Relaxed structures from a DFT study of these cases:
- a 2-atom Ag cluster on Si(111), with one CH3 on each top Si atom
- a single Ag adatom on Si(111), with one CH3 on each top Si atom
- a 3-atom Ag cluster on Si(111), with one CH3 on each top Si atom
- a 4-atom Ag cluster on Si(111), with one CH3 on each top Si atom
- a 5-atom Ag cluster on Si(111), with one CH3 on each top Si atom
- a 6-atom Ag cluster on Si(111), with one CH3 on each top Si atom

They can include metastable forms and reference structures, such as a clean host or a free molecule. Learned potentials proposed many of the starting structures, and made any amorphous part.

A slab (Ag4C9H36Si54), relaxed in r2SCAN+rVV10 with the first 27 atoms held:
103
Lattice="11.531 0 0 -5.7655 9.9861 0 0 0 29.4" pbc="T T F"
H 1.919 1.111 2
H 5.762 1.111 2
H 9.606 1.111 2
H -0.003 4.44 2
H 3.841 4.44 2
H 7.684 4.44 2
H -1.925 7.769 2
H 1.919 7.769 2
H 5.762 7.769 2
Si 1.919 1.111 3.496
Si 5.762 1.111 3.496
Si 9.606 1.111 3.496
Si -0.003 4.44 3.496
Si 3.841 4.44 3.496
Si 7.684 4.44 3.496
Si -1.925 7.769 3.496
Si 1.919 7.769 3.496
Si 5.762 7.769 3.496
Si 3.841 0.002 4.28
Si 7.684 0.002 4.28
Si 11.528 0.002 4.28
Si 1.919 3.33 4.28
Si 5.762 3.33 4.28
Si 9.606 3.33 4.28
Si -0.003 6.659 4.28
Si 3.841 6.659 4.28
Si 7.684 6.659 4.28
Si 3.842 0.005 6.626
Si 7.681 0.002 6.628
Si 11.527 0.003 6.628
Si 1.919 3.329 6.628
Si 5.764 3.33 6.627
Si 9.606 3.331 6.629
Si -3.844 6.659 6.629
Si -0.003 6.659 6.629
Si 3.839 6.658 6.629
Si -0.004 2.221 7.414
Si 3.843 2.224 7.413
Si 7.685 2.22 7.414
Si -1.924 5.55 7.416
Si 1.918 5.547 7.412
Si 5.764 5.549 7.407
Si -3.845 8.881 7.406
Si -0.006 8.879 7.411
Si 3.838 8.879 7.408
Si -0.002 2.22 9.764
Si 3.846 2.222 9.763
Si 7.686 2.216 9.765
Si -1.922 5.549 9.767
Si 1.916 5.544 9.76
Si 5.765 5.53 9.757
Si -3.836 8.884 9.754
Si -0.007 8.879 9.759
Si 3.832 8.877 9.757
Si 1.923 1.116 10.549
Si 1.91 7.762 10.543
Si 5.767 7.76 10.498
Si 5.764 1.108 10.559
Si 9.608 1.108 10.556
Si -0.003 4.437 10.562
Si 3.838 4.44 10.558
Si 7.69 4.435 10.556
Si -1.924 7.767 10.558
C 1.887 7.763 12.446
C 5.77 7.817 12.418
C 1.943 1.142 12.454
C 5.764 1.107 12.464
C 9.599 1.119 12.462
C -0.002 4.439 12.468
C 7.683 4.439 12.462
C 3.853 4.463 12.463
C -1.942 7.777 12.464
H 5.436 8.843 12.654
H 2.957 1.031 12.841
H 9.166 2.045 12.846
H 1.541 2.084 12.832
H 4.867 4.346 12.849
H 3.454 5.404 12.848
H 1.274 6.947 12.833
H 5.081 7.075 12.827
H 6.771 7.662 12.822
H -2.36 8.709 12.85
H 1.488 8.7 12.839
H 1.338 0.34 12.883
H 5.151 0.292 12.855
H 9.01 0.291 12.867
H 6.774 0.982 12.859
H 10.61 1.045 12.873
H 5.364 2.044 12.856
H -0.59 3.608 12.864
H 7.082 3.616 12.852
H 3.245 3.654 12.873
H 1.012 4.345 12.861
H 8.695 4.333 12.857
H -0.426 5.365 12.859
H 7.268 5.37 12.851
H -2.543 6.953 12.852
H 2.89 7.642 12.862
H -0.933 7.672 12.868
Ag 5.025 8.842 14.724
Ag 0.873 0.749 15.808
Ag 2.67 8.155 15.862
Ag 4.369 9.917 16.971

A slab (Ag4C9H36Si54), relaxed in r2SCAN+rVV10 with the first 27 atoms held:
103
Lattice="11.531 0 0 -5.7655 9.9861 0 0 0 29.4" pbc="T T F"
H 1.919 1.111 2
H 5.762 1.111 2
H 9.606 1.111 2
H -0.003 4.44 2
H 3.841 4.44 2
H 7.684 4.44 2
H -1.925 7.769 2
H 1.919 7.769 2
H 5.762 7.769 2
Si 1.919 1.111 3.496
Si 5.762 1.111 3.496
Si 9.606 1.111 3.496
Si -0.003 4.44 3.496
Si 3.841 4.44 3.496
Si 7.684 4.44 3.496
Si -1.925 7.769 3.496
Si 1.919 7.769 3.496
Si 5.762 7.769 3.496
Si 3.841 0.002 4.28
Si 7.684 0.002 4.28
Si 11.528 0.002 4.28
Si 1.919 3.33 4.28
Si 5.762 3.33 4.28
Si 9.606 3.33 4.28
Si -0.003 6.659 4.28
Si 3.841 6.659 4.28
Si 7.684 6.659 4.28
Si 3.841 0.003 6.629
Si 7.682 0.003 6.628
Si 11.527 0.001 6.628
Si 1.919 3.33 6.629
Si 5.761 3.33 6.629
Si 9.606 3.33 6.629
Si -0.003 6.659 6.629
Si 3.841 6.661 6.627
Si 7.684 6.659 6.628
Si -0.003 2.219 7.41
Si 3.84 2.221 7.415
Si 7.683 2.222 7.413
Si -1.926 5.55 7.412
Si 5.761 5.549 7.41
Si 1.921 5.55 7.409
Si -3.846 8.879 7.411
Si -0.004 8.879 7.412
Si 3.837 8.881 7.41
Si -0.003 2.217 9.758
Si 3.838 2.222 9.766
Si 7.683 2.219 9.764
Si -1.924 5.548 9.763
Si 1.923 5.552 9.757
Si 5.759 5.551 9.759
Si -3.849 8.881 9.76
Si -0.002 8.879 9.763
Si 3.834 8.883 9.759
Si 0.003 4.437 10.535
Si 7.68 4.44 10.545
Si -1.926 7.77 10.545
Si 5.756 7.773 10.536
Si 1.917 1.111 10.556
Si 5.76 1.112 10.553
Si 9.606 1.115 10.556
Si 3.84 4.442 10.556
Si 1.917 7.767 10.555
C 0.007 4.431 12.439
C 5.75 7.779 12.438
C 1.914 1.107 12.463
C 5.759 1.11 12.459
C 9.6 1.121 12.461
C 3.843 4.442 12.462
C 7.673 4.448 12.457
C -1.922 7.773 12.459
C 1.914 7.761 12.46
H 4.749 0.968 12.849
H 8.59 0.975 12.848
H 0.608 3.608 12.832
H -1.006 4.322 12.833
H 6.657 4.317 12.839
H 0.413 5.363 12.837
H 8.056 5.4 12.834
H -1.318 6.945 12.841
H 6.382 6.983 12.839
H 4.743 7.632 12.833
H -2.939 7.662 12.844
H -1.51 8.709 12.841
H 6.129 8.725 12.83
H 2.51 0.281 12.856
H 6.387 0.307 12.85
H 10.229 0.323 12.86
H 0.9 0.999 12.852
H 2.326 2.037 12.857
H 6.139 2.055 12.851
H 9.974 2.069 12.854
H 4.448 3.621 12.85
H 8.303 3.648 12.852
H 2.832 4.327 12.855
H 4.252 5.374 12.857
H 2.534 6.953 12.851
H 0.904 7.624 12.851
H 2.303 8.701 12.856
Ag 7.951 4.985 15.539
Ag -2.208 7.176 15.482
Ag -0.891 4.825 15.593
Ag 6.635 7.338 15.61

A slab (Ag4C9H36Si54), relaxed in r2SCAN+rVV10 with the first 27 atoms held:
103
Lattice="11.531 0 0 -5.7655 9.9861 0 0 0 29.4" pbc="T T F"
H 1.919 1.111 2
H 5.762 1.111 2
H 9.606 1.111 2
H -0.003 4.44 2
H 3.841 4.44 2
H 7.684 4.44 2
H -1.925 7.769 2
H 1.919 7.769 2
H 5.762 7.769 2
Si 1.919 1.111 3.496
Si 5.762 1.111 3.496
Si 9.606 1.111 3.496
Si -0.003 4.44 3.496
Si 3.841 4.44 3.496
Si 7.684 4.44 3.496
Si -1.925 7.769 3.496
Si 1.919 7.769 3.496
Si 5.762 7.769 3.496
Si 3.841 0.002 4.28
Si 7.684 0.002 4.28
Si 11.528 0.002 4.28
Si 1.919 3.33 4.28
Si 5.762 3.33 4.28
Si 9.606 3.33 4.28
Si -0.003 6.659 4.28
Si 3.841 6.659 4.28
Si 7.684 6.659 4.28
Si 3.842 0.004 6.628
Si 7.681 0.004 6.628
Si 11.527 0.004 6.629
Si 1.918 3.331 6.63
Si 5.762 3.329 6.629
Si 9.605 3.331 6.63
Si -0.005 6.661 6.629
Si 3.838 6.659 6.629
Si 7.684 6.66 6.629
Si -0.004 2.222 7.414
Si 3.839 2.222 7.413
Si 7.684 2.221 7.415
Si 5.761 5.549 7.408
Si -1.925 5.55 7.412
Si 1.916 5.55 7.412
Si -3.846 8.881 7.406
Si -0.004 8.88 7.414
Si 3.837 8.88 7.405
Si -0.005 2.223 9.765
Si 3.838 2.219 9.764
Si 7.68 2.22 9.766
Si 5.76 5.541 9.758
Si -1.924 5.55 9.762
Si 1.914 5.55 9.763
Si -3.842 8.885 9.755
Si -0.005 8.883 9.766
Si 3.825 8.886 9.754
Si 3.834 4.439 10.548
Si 7.687 4.44 10.549
Si -1.925 7.769 10.549
Si 5.755 7.773 10.502
Si 1.915 1.113 10.557
Si 5.758 1.113 10.562
Si 9.604 1.115 10.554
Si -0.005 4.441 10.556
Si 1.913 7.767 10.555
C 5.758 7.783 12.424
C 1.928 1.118 12.464
C 5.757 1.119 12.467
C 9.612 1.1 12.46
C -0.011 4.444 12.461
C 3.835 4.443 12.455
C 7.684 4.439 12.453
C -1.927 7.777 12.455
C 1.917 7.769 12.461
H 6.811 7.726 12.742
H 9.011 0.277 12.85
H 10.627 0.99 12.846
H 2.949 1.06 12.845
H 3.426 5.375 12.85
H 7.301 5.39 12.838
H 5.176 6.92 12.776
H -2.347 8.707 12.847
H 5.321 8.7 12.821
H 1.371 0.275 12.877
H 5.154 0.299 12.863
H 6.769 1.012 12.862
H 1.48 2.035 12.852
H 9.203 2.03 12.859
H 5.346 2.053 12.857
H -0.617 3.625 12.852
H 3.235 3.623 12.854
H 7.047 3.65 12.856
H 1 4.331 12.859
H 4.848 4.334 12.851
H 8.687 4.304 12.86
H -0.421 5.377 12.851
H -2.52 6.954 12.861
H 1.305 6.956 12.854
H 2.927 7.646 12.858
H -0.916 7.678 12.854
H 1.517 8.707 12.851
Ag 6.424 6.816 14.742
Ag 5.141 4.663 15.771
Ag -2.99 7.952 15.981
Ag 7.168 5.892 17.03

A slab (Ag4C9H36Si54), relaxed in r2SCAN+rVV10 with the first 27 atoms held:
103
Lattice="11.531 0 0 -5.7655 9.9861 0 0 0 29.4" pbc="T T F"
H 1.919 1.111 2
H 5.762 1.111 2
H 9.606 1.111 2
H -0.003 4.44 2
H 3.841 4.44 2
H 7.684 4.44 2
H -1.925 7.769 2
H 1.919 7.769 2
H 5.762 7.769 2
Si 1.919 1.111 3.496
Si 5.762 1.111 3.496
Si 9.606 1.111 3.496
Si -0.003 4.44 3.496
Si 3.841 4.44 3.496
Si 7.684 4.44 3.496
Si -1.925 7.769 3.496
Si 1.919 7.769 3.496
Si 5.762 7.769 3.496
Si 3.841 0.002 4.28
Si 7.684 0.002 4.28
Si 11.528 0.002 4.28
Si 1.919 3.33 4.28
Si 5.762 3.33 4.28
Si 9.606 3.33 4.28
Si -0.003 6.659 4.28
Si 3.841 6.659 4.28
Si 7.684 6.659 4.28
Si 3.842 0.001 6.627
Si 7.684 0.001 6.628
Si 11.529 0.001 6.627
Si -1.924 3.331 6.627
Si 1.92 3.33 6.627
Si 5.763 3.33 6.625
Si -0.002 6.659 6.627
Si 3.842 6.657 6.626
Si 7.684 6.658 6.626
Si -0.002 2.22 7.407
Si 3.844 2.22 7.407
Si 7.686 2.22 7.407
Si 1.921 5.549 7.408
Si 5.764 5.547 7.408
Si -1.925 5.551 7.408
Si -3.845 8.876 7.407
Si -0.003 8.877 7.412
Si 3.841 8.877 7.406
Si 0.006 2.224 9.756
Si 3.847 2.223 9.754
Si 7.679 2.225 9.757
Si 1.924 5.549 9.756
Si 5.763 5.544 9.757
Si -1.925 5.553 9.755
Si -3.843 8.876 9.754
Si -0.003 8.876 9.761
Si 3.842 8.868 9.755
Si 1.93 1.109 10.535
Si 5.764 1.109 10.549
Si 9.607 1.109 10.516
Si -0.001 4.446 10.536
Si 1.919 7.766 10.55
Si 5.768 7.763 10.537
Si 3.842 4.438 10.552
Si 7.689 4.442 10.551
Si -1.924 7.768 10.553
C 1.934 1.106 12.436
C 9.593 1.107 12.441
C -0.006 4.449 12.441
C 5.76 7.752 12.443
C 5.769 1.112 12.455
C 3.837 4.43 12.457
C 7.688 4.445 12.457
C -1.932 7.773 12.459
C 1.919 7.761 12.456
H 2.564 0.312 12.841
H 6.365 0.285 12.846
H 10.194 0.252 12.783
H 0.924 0.932 12.82
H 4.757 1.008 12.849
H 8.581 1.006 12.834
H 6.186 2.042 12.845
H 2.279 2.057 12.845
H 10.015 2.061 12.789
H 0.596 3.631 12.843
H 4.437 3.606 12.846
H -1.018 4.335 12.834
H 2.824 4.317 12.848
H 6.676 4.326 12.848
H 0.4 5.382 12.837
H 8.089 5.382 12.848
H 2.518 6.936 12.848
H 6.365 6.932 12.835
H 4.748 7.637 12.835
H -2.949 7.686 12.849
H 0.905 7.652 12.845
H -1.507 8.699 12.849
H 6.168 8.682 12.849
H 8.298 3.632 12.857
H 4.247 5.36 12.855
H -1.348 6.942 12.858
H 2.331 8.69 12.855
Ag -0.623 1.182 14.76
Ag 6.329 8.89 15.647
Ag 0.044 3.605 15.764
Ag 1.079 1.313 16.695

A slab (Ag4C9H36Si54), relaxed in PBEsol with the first 27 atoms held:
103
Lattice="11.531 0 0 -5.7655 9.9861 0 0 0 29.4" pbc="T T F"
H 1.919 1.111 2
H 5.762 1.111 2
H 9.606 1.111 2
H -0.003 4.44 2
H 3.841 4.44 2
H 7.684 4.44 2
H -1.925 7.769 2
H 1.919 7.769 2
H 5.762 7.769 2
Si 1.919 1.111 3.496
Si 5.762 1.111 3.496
Si 9.606 1.111 3.496
Si -0.003 4.44 3.496
Si 3.841 4.44 3.496
Si 7.684 4.44 3.496
Si -1.925 7.769 3.496
Si 1.919 7.769 3.496
Si 5.762 7.769 3.496
Si 3.841 0.002 4.28
Si 7.684 0.002 4.28
Si 11.528 0.002 4.28
Si 1.919 3.33 4.28
Si 5.762 3.33 4.28
Si 9.606 3.33 4.28
Si -0.003 6.659 4.28
Si 3.841 6.659 4.28
Si 7.684 6.659 4.28
Si 3.84 0.002 6.625
Si 7.682 0.003 6.624
Si 11.528 0 6.624
Si 1.919 3.33 6.625
Si 5.761 3.331 6.625
Si 9.606 3.331 6.626
Si -0.003 6.659 6.626
Si 3.841 6.661 6.624
Si 7.685 6.659 6.625
Si -0.003 2.219 7.403
Si 3.84 2.221 7.407
Si 7.683 2.222 7.407
Si -1.926 5.55 7.41
Si 5.762 5.549 7.405
Si 1.921 5.55 7.402
Si -3.846 8.878 7.406
Si -0.004 8.878 7.406
Si 3.838 8.88 7.404
Si -0.003 2.218 9.749
Si 1.922 5.551 9.748
Si 3.836 8.882 9.75
Si 3.839 2.222 9.755
Si 7.684 2.22 9.755
Si -1.923 5.548 9.758
Si 5.76 5.552 9.752
Si -3.848 8.879 9.753
Si -0.003 8.878 9.754
Si 1.918 1.111 10.544
Si 5.76 1.111 10.54
Si 9.606 1.114 10.544
Si 0.003 4.436 10.53
Si 3.841 4.441 10.543
Si 7.681 4.44 10.54
Si -1.925 7.77 10.542
Si 1.918 7.767 10.542
Si 5.756 7.773 10.531
C 1.915 1.109 12.449
C 5.759 1.109 12.446
C 9.601 1.12 12.448
C 0.012 4.43 12.434
C 3.843 4.441 12.448
C 1.917 7.762 12.447
C 5.748 7.781 12.434
C 7.671 4.445 12.453
C -1.92 7.776 12.457
H 2.548 0.298 12.844
H 6.422 0.322 12.838
H 10.265 0.337 12.848
H 4.744 0.931 12.837
H 8.586 0.934 12.836
H 0.897 0.962 12.841
H 2.297 2.063 12.844
H 6.109 2.078 12.839
H 9.943 2.09 12.843
H 0.651 3.623 12.825
H 4.484 3.635 12.838
H 8.339 3.66 12.846
H -1.004 4.281 12.837
H 2.827 4.287 12.843
H 6.65 4.274 12.831
H 0.386 5.386 12.834
H 4.222 5.397 12.845
H 8.021 5.42 12.834
H -1.28 6.962 12.839
H 2.574 6.97 12.839
H 6.414 7.003 12.844
H -2.943 7.628 12.845
H 0.903 7.584 12.84
H 4.735 7.597 12.827
H -1.537 8.738 12.833
H 2.273 8.726 12.844
H 6.095 8.751 12.826
Ag 7.96 4.977 15.53
Ag -2.206 7.162 15.461
Ag -0.894 4.823 15.603
Ag 6.649 7.318 15.62

A slab (Ag4C9H36Si54), relaxed in rev-vdW-DF2 with the first 27 atoms held:
103
Lattice="11.531 0 0 -5.7655 9.9861 0 0 0 29.4" pbc="T T F"
H 1.919 1.111 2
H 5.762 1.111 2
H 9.606 1.111 2
H -0.003 4.44 2
H 3.841 4.44 2
H 7.684 4.44 2
H -1.925 7.769 2
H 1.919 7.769 2
H 5.762 7.769 2
Si 1.919 1.111 3.496
Si 5.762 1.111 3.496
Si 9.606 1.111 3.496
Si -0.003 4.44 3.496
Si 3.841 4.44 3.496
Si 7.684 4.44 3.496
Si -1.925 7.769 3.496
Si 1.919 7.769 3.496
Si 5.762 7.769 3.496
Si 3.841 0.002 4.28
Si 7.684 0.002 4.28
Si 11.528 0.002 4.28
Si 1.919 3.33 4.28
Si 5.762 3.33 4.28
Si 9.606 3.33 4.28
Si -0.003 6.659 4.28
Si 3.841 6.659 4.28
Si 7.684 6.659 4.28
Si 3.841 0.002 6.636
Si 7.683 0.003 6.635
Si 11.528 0.001 6.635
Si 1.919 3.33 6.636
Si 5.762 3.33 6.636
Si 9.606 3.33 6.637
Si -0.003 6.659 6.637
Si 3.841 6.661 6.635
Si 7.684 6.659 6.636
Si -0.003 2.218 7.426
Si 3.84 2.221 7.431
Si 7.683 2.221 7.429
Si -1.925 5.55 7.428
Si 5.762 5.549 7.426
Si 1.921 5.55 7.426
Si -3.845 8.879 7.427
Si -0.003 8.878 7.429
Si 3.838 8.88 7.427
Si -0.002 2.218 9.782
Si 3.839 2.222 9.789
Si 7.684 2.219 9.787
Si -1.924 5.547 9.786
Si 1.922 5.55 9.781
Si 5.76 5.55 9.782
Si -3.848 8.88 9.784
Si -0.001 8.878 9.787
Si 3.837 8.882 9.783
Si 1.918 1.111 10.584
Si 5.761 1.111 10.582
Si 9.607 1.113 10.584
Si 0.002 4.437 10.567
Si 3.841 4.441 10.584
Si 7.681 4.44 10.575
Si -1.925 7.768 10.575
Si 1.919 7.767 10.583
Si 5.759 7.771 10.567
C 1.917 1.107 12.501
C 5.76 1.109 12.499
C 9.603 1.121 12.499
C 0.011 4.434 12.48
C 3.845 4.444 12.5
C 7.674 4.443 12.496
C -1.921 7.771 12.499
C 1.917 7.762 12.499
C 5.752 7.781 12.479
H 2.537 0.289 12.894
H 6.406 0.311 12.892
H 10.251 0.328 12.901
H 4.745 0.949 12.891
H 0.899 0.977 12.895
H 8.588 0.956 12.89
H 2.314 2.054 12.897
H 6.128 2.067 12.893
H 9.963 2.082 12.892
H 0.639 3.62 12.871
H 4.471 3.629 12.892
H 8.325 3.648 12.891
H -1.003 4.298 12.883
H 2.828 4.308 12.897
H 6.655 4.286 12.879
H 0.401 5.382 12.878
H 4.239 5.391 12.895
H 8.039 5.407 12.882
H -1.294 6.951 12.883
H 2.559 6.962 12.893
H 6.401 6.993 12.887
H -2.943 7.64 12.887
H 0.903 7.602 12.892
H 4.739 7.616 12.873
H -1.525 8.723 12.882
H 2.288 8.718 12.896
H 6.112 8.743 12.87
Ag -2.209 7.161 15.635
Ag 7.941 4.949 15.721
Ag -0.874 4.792 15.825
Ag 6.608 7.322 15.837

A slab (Ag4C9H36Si54), relaxed in PBEsol with the first 27 atoms held:
103
Lattice="11.531 0 0 -5.7655 9.9861 0 0 0 29.4" pbc="T T F"
H 1.919 1.111 2
H 5.762 1.111 2
H 9.606 1.111 2
H -0.003 4.44 2
H 3.841 4.44 2
H 7.684 4.44 2
H -1.925 7.769 2
H 1.919 7.769 2
H 5.762 7.769 2
Si 1.919 1.111 3.496
Si 5.762 1.111 3.496
Si 9.606 1.111 3.496
Si -0.003 4.44 3.496
Si 3.841 4.44 3.496
Si 7.684 4.44 3.496
Si -1.925 7.769 3.496
Si 1.919 7.769 3.496
Si 5.762 7.769 3.496
Si 3.841 0.002 4.28
Si 7.684 0.002 4.28
Si 11.528 0.002 4.28
Si 1.919 3.33 4.28
Si 5.762 3.33 4.28
Si 9.606 3.33 4.28
Si -0.003 6.659 4.28
Si 3.841 6.659 4.28
Si 7.684 6.659 4.28
Si -0.002 0.002 6.626
Si 3.841 0.001 6.625
Si 7.684 0.001 6.625
Si -1.924 3.332 6.626
Si 1.92 3.331 6.626
Si 5.762 3.33 6.624
Si -0.002 6.66 6.625
Si 3.842 6.658 6.624
Si 7.684 6.66 6.624
Si -0.002 2.222 7.407
Si 3.841 2.22 7.407
Si 7.685 2.221 7.403
Si 5.763 5.548 7.404
Si -1.926 5.552 7.405
Si 1.92 5.55 7.405
Si -3.846 8.878 7.407
Si -0.003 8.878 7.407
Si 3.841 8.878 7.403
Si 5.762 5.546 9.75
Si 0.007 2.227 9.757
Si 3.842 2.223 9.753
Si 7.676 2.228 9.752
Si -1.925 5.553 9.75
Si 1.922 5.551 9.752
Si -3.844 8.879 9.754
Si -0.004 8.878 9.754
Si 3.841 8.868 9.751
Si 1.925 1.11 10.545
Si 5.762 1.11 10.544
Si 9.605 1.111 10.508
Si -0.003 4.449 10.539
Si 3.841 4.44 10.545
Si 7.686 4.445 10.544
Si -1.925 7.77 10.547
Si 1.917 7.768 10.545
Si 5.767 7.764 10.537
C 1.942 1.111 12.447
C 5.774 1.113 12.449
C 9.591 1.111 12.435
C 3.839 4.434 12.449
C -0.01 4.462 12.443
C 7.682 4.452 12.448
C 5.755 7.739 12.442
C 1.917 7.764 12.45
C -1.927 7.775 12.451
H 2.619 0.339 12.843
H 6.409 0.303 12.839
H 10.227 0.255 12.76
H 4.758 0.968 12.849
H 8.573 0.977 12.828
H 2.26 2.086 12.849
H 6.158 2.069 12.838
H 9.99 2.093 12.773
H 4.48 3.628 12.839
H -1.029 4.319 12.838
H 2.823 4.278 12.843
H 6.666 4.288 12.84
H 0.368 5.42 12.834
H 4.215 5.389 12.847
H 8.043 5.418 12.836
H 6.394 6.929 12.828
H -1.303 6.959 12.848
H 2.552 6.955 12.843
H -2.947 7.648 12.847
H 0.898 7.616 12.84
H 4.736 7.579 12.829
H -1.531 8.726 12.84
H 0.937 0.894 12.86
H 0.621 3.66 12.859
H 8.334 3.663 12.855
H 2.297 8.717 12.851
H 6.129 8.686 12.871
Ag 10.813 1.176 14.673
Ag 5.923 8.849 15.764
Ag -0.283 3.537 15.898
Ag 0.505 1.219 16.94

A slab (Ag4C9H36Si54), relaxed in rev-vdW-DF2 with the first 27 atoms held:
103
Lattice="11.531 0 0 -5.7655 9.9861 0 0 0 29.4" pbc="T T F"
H 1.919 1.111 2
H 5.762 1.111 2
H 9.606 1.111 2
H -0.003 4.44 2
H 3.841 4.44 2
H 7.684 4.44 2
H -1.925 7.769 2
H 1.919 7.769 2
H 5.762 7.769 2
Si 1.919 1.111 3.496
Si 5.762 1.111 3.496
Si 9.606 1.111 3.496
Si -0.003 4.44 3.496
Si 3.841 4.44 3.496
Si 7.684 4.44 3.496
Si -1.925 7.769 3.496
Si 1.919 7.769 3.496
Si 5.762 7.769 3.496
Si 3.841 0.002 4.28
Si 7.684 0.002 4.28
Si 11.528 0.002 4.28
Si 1.919 3.33 4.28
Si 5.762 3.33 4.28
Si 9.606 3.33 4.28
Si -0.003 6.659 4.28
Si 3.841 6.659 4.28
Si 7.684 6.659 4.28
Si -0.002 0.002 6.636
Si 3.841 0.002 6.636
Si 7.683 0.002 6.637
Si -1.924 3.333 6.637
Si 1.92 3.331 6.637
Si 5.763 3.33 6.635
Si -0.003 6.66 6.637
Si 3.842 6.659 6.635
Si 7.683 6.66 6.635
Si -0.003 2.221 7.428
Si 3.843 2.221 7.428
Si 7.686 2.221 7.428
Si 5.763 5.547 7.428
Si -1.926 5.553 7.428
Si 1.921 5.551 7.428
Si -3.845 8.878 7.428
Si -0.003 8.878 7.432
Si 3.84 8.879 7.426
Si 0.006 2.227 9.786
Si 3.845 2.224 9.784
Si 7.678 2.228 9.788
Si 5.763 5.545 9.783
Si -1.926 5.554 9.783
Si 1.922 5.551 9.783
Si -3.844 8.879 9.783
Si -0.004 8.878 9.79
Si 3.84 8.87 9.783
Si 1.926 1.111 10.576
Si 5.762 1.111 10.586
Si 9.607 1.111 10.555
Si -0.003 4.449 10.572
Si 3.84 4.44 10.587
Si 7.687 4.445 10.588
Si -1.927 7.771 10.589
Si 1.917 7.768 10.586
Si 5.765 7.765 10.57
C 1.935 1.113 12.487
C 5.77 1.114 12.502
C 9.595 1.108 12.491
C 3.836 4.434 12.501
C 7.687 4.449 12.504
C -0.008 4.455 12.485
C 5.757 7.75 12.483
C -1.935 7.774 12.504
C 1.918 7.765 12.501
H 10.218 0.258 12.833
H 10 2.075 12.845
H 2.593 0.331 12.891
H 6.392 0.298 12.894
H 0.925 0.916 12.883
H 4.754 0.984 12.901
H 8.577 0.983 12.884
H 2.265 2.08 12.891
H 6.166 2.062 12.893
H 0.619 3.649 12.894
H 4.463 3.62 12.893
H 8.323 3.647 12.904
H -1.025 4.317 12.881
H 2.819 4.294 12.895
H 6.671 4.301 12.898
H 0.376 5.406 12.881
H 4.224 5.381 12.901
H 8.064 5.403 12.899
H 6.384 6.935 12.875
H -1.324 6.952 12.903
H 2.542 6.95 12.896
H 0.9 7.63 12.894
H 4.74 7.608 12.876
H -2.955 7.66 12.897
H -1.529 8.718 12.896
H 2.309 8.711 12.901
H 6.146 8.692 12.898
Ag -0.648 1.151 14.873
Ag 6.202 8.817 15.877
Ag -0.086 3.584 16.002
Ag 0.934 1.261 16.943

A slab (Ag5C9H36Si54, net moment 1 μB), relaxed in r2SCAN+rVV10 with the first 27 atoms held:
104
Lattice="11.531 0 0 -5.7655 9.9861 0 0 0 29.4" pbc="T T F"
H 1.919 1.111 2
H 5.762 1.111 2
H 9.606 1.111 2
H -0.003 4.44 2
H 3.841 4.44 2
H 7.684 4.44 2
H -1.925 7.769 2
H 1.919 7.769 2
H 5.762 7.769 2
Si 1.919 1.111 3.496
Si 5.762 1.111 3.496
Si 9.606 1.111 3.496
Si -0.003 4.44 3.496
Si 3.841 4.44 3.496
Si 7.684 4.44 3.496
Si -1.925 7.769 3.496
Si 1.919 7.769 3.496
Si 5.762 7.769 3.496
Si 3.841 0.002 4.28
Si 7.684 0.002 4.28
Si 11.528 0.002 4.28
Si 1.919 3.33 4.28
Si 5.762 3.33 4.28
Si 9.606 3.33 4.28
Si -0.003 6.659 4.28
Si 3.841 6.659 4.28
Si 7.684 6.659 4.28
Si 3.837 0.002 6.634
Si 7.681 0.002 6.634
Si 1.916 3.331 6.633
Si 5.759 3.331 6.634
Si 9.603 3.331 6.633
Si -0.005 6.661 6.632
Si 3.839 6.663 6.631
Si 7.681 6.662 6.631
Si 5.759 9.985 6.632
Si -0.009 2.218 7.419
Si 3.835 2.222 7.428
Si 7.678 2.223 7.427
Si -1.932 5.553 7.421
Si 1.917 5.553 7.42
Si 5.757 5.553 7.425
Si -3.852 8.881 7.431
Si -0.009 8.881 7.429
Si 3.835 8.881 7.431
Si -0.008 2.213 9.769
Si 3.836 2.222 9.781
Si 7.678 2.221 9.78
Si -1.932 5.558 9.771
Si 1.919 5.558 9.771
Si 5.758 5.559 9.778
Si -3.851 8.883 9.785
Si -0.008 8.882 9.783
Si 3.834 8.883 9.786
Si -0.009 4.438 10.533
Si 1.911 1.117 10.583
Si 5.754 1.115 10.582
Si 9.598 1.118 10.583
Si 3.836 4.444 10.568
Si 7.676 4.444 10.566
Si -1.931 7.773 10.584
Si 1.909 7.773 10.583
Si 5.755 7.776 10.584
C -0.011 4.437 12.439
C 1.9 1.119 12.488
C 5.748 1.119 12.487
C 9.591 1.125 12.488
C 3.829 4.448 12.48
C 7.674 4.458 12.479
C -1.941 7.77 12.489
C 1.897 7.767 12.488
C 5.744 7.769 12.49
H 0.618 3.639 12.838
H -1.023 4.305 12.829
H 0.377 5.393 12.805
H 8.09 5.405 12.838
H 2.515 0.308 12.881
H 6.363 0.308 12.881
H 10.197 0.308 12.885
H 0.887 0.99 12.874
H 4.737 0.993 12.876
H 8.577 1.007 12.875
H 2.29 2.058 12.885
H 6.143 2.059 12.877
H 9.992 2.061 12.882
H 4.432 3.632 12.881
H 8.284 3.642 12.874
H 2.809 4.332 12.857
H 6.664 4.355 12.878
H 4.229 5.391 12.862
H -1.345 6.948 12.891
H 2.503 6.949 12.886
H 6.365 6.963 12.885
H 0.884 7.642 12.878
H 4.731 7.634 12.875
H -2.956 7.661 12.877
H -1.532 8.701 12.886
H 2.295 8.701 12.888
H 6.128 8.711 12.886
Ag -2.676 5.182 15.302
Ag -0.014 5.198 15.323
Ag 2.646 5.21 15.362
Ag -1.395 5.481 17.626
Ag 1.31 5.494 17.66
